Relaxed surfaces of Ni2SiO4 (Pnma)

Miller indices refer to the conventional cell with roughly a = 10.1 Å, b = 5.9 Å, c = 4.7 Å. A slab's termination, or an adsorbate's site, needn't be the most stable one. Unless it was free, the lattice is the bulk crystal's, which may come from another functional.

A (100) slab (32 Ni, 64 O and 16 Si atoms), relaxed in r2SCAN:
112
Lattice="5.8987 0 0 0 9.4425 0 0 0 33.7138" pbc="T T F"
Ni 4.424 2.138 7.362
Ni 4.424 6.859 7.362
O 0.154 1.342 7.619
O 2.796 1.342 7.619
O 0.154 6.063 7.619
O 2.796 6.063 7.619
Si 1.475 2.017 8.312
Si 1.475 6.738 8.312
O 1.475 3.611 8.412
O 1.475 8.333 8.412
O 4.424 3.425 8.76
O 4.424 8.146 8.76
Ni 0.033 4.71 9.269
Ni 2.916 4.71 9.269
Ni 0.033 9.431 9.269
Ni 2.916 9.431 9.269
O 1.475 1.303 9.829
O 1.475 6.025 9.829
O 4.424 1.103 10.218
O 4.424 5.824 10.218
Si 4.424 2.717 10.287
Si 4.424 7.438 10.287
O 3.118 3.439 10.957
O 5.73 3.439 10.957
O 3.118 8.161 10.957
O 5.73 8.161 10.957
Ni 1.475 2.386 11.561
Ni 1.475 7.107 11.561
Ni 4.424 0.054 12.046
Ni 4.424 4.775 12.046
O 0.173 1.075 12.687
O 2.777 1.075 12.687
O 0.173 5.796 12.687
O 2.777 5.796 12.687
Si 1.475 0.35 13.383
O 1.475 3.454 13.388
Si 1.475 5.071 13.383
O 1.475 8.175 13.388
O 4.424 3.703 13.771
O 4.424 8.424 13.771
Ni 0.001 2.367 14.333
Ni 2.948 2.367 14.333
Ni 0.001 7.088 14.333
Ni 2.948 7.088 14.333
O 1.475 1.029 14.897
O 1.475 5.75 14.897
O 4.424 1.276 15.279
Si 4.424 4.379 15.288
O 4.424 5.997 15.279
Si 4.424 9.1 15.288
O 3.121 3.655 15.985
O 5.727 3.655 15.985
O 3.121 8.376 15.985
O 5.727 8.376 15.985
Ni 1.475 4.69 16.624
Ni 1.475 9.411 16.624
Ni 4.424 2.326 17.093
Ni 4.424 7.047 17.093
O 0.172 1.296 17.738
O 2.777 1.296 17.738
O 0.172 6.018 17.738
O 2.777 6.018 17.738
Si 1.475 2.019 18.434
O 1.475 3.637 18.44
Si 1.475 6.74 18.434
O 1.475 8.358 18.44
O 4.424 3.39 18.822
O 4.424 8.111 18.822
Ni 2.95 0.006 19.385
Ni 5.898 0.006 19.385
Ni 2.95 4.727 19.385
Ni 5.898 4.727 19.385
O 1.475 1.343 19.949
O 1.475 6.064 19.949
O 4.424 1.094 20.331
Si 4.424 2.711 20.339
O 4.424 5.815 20.331
Si 4.424 7.433 20.339
O 3.122 3.437 21.036
O 5.726 3.437 21.036
O 3.122 8.159 21.036
O 5.726 8.159 21.036
Ni 1.475 2.411 21.671
Ni 1.475 7.132 21.671
Ni 4.424 0.031 22.156
Ni 4.424 4.752 22.156
O 0.169 1.077 22.768
O 2.781 1.077 22.768
O 0.169 5.798 22.768
O 2.781 5.798 22.768
Si 1.475 0.356 23.438
Si 1.475 5.077 23.438
O 1.475 3.463 23.502
O 1.475 8.184 23.502
O 4.424 3.664 23.889
O 4.424 8.386 23.889
Ni 2.982 2.35 24.45
Ni 5.866 2.35 24.45
Ni 2.982 7.071 24.45
Ni 5.866 7.071 24.45
O 1.475 1.064 24.963
O 1.475 5.785 24.963
O 4.424 1.252 25.307
O 4.424 5.973 25.307
Si 4.424 4.379 25.406
Si 4.424 9.1 25.406
O 3.103 3.703 26.1
O 5.745 3.703 26.1
O 3.103 8.425 26.1
O 5.745 8.425 26.1
Ni 1.475 4.497 26.36
Ni 1.475 9.218 26.36
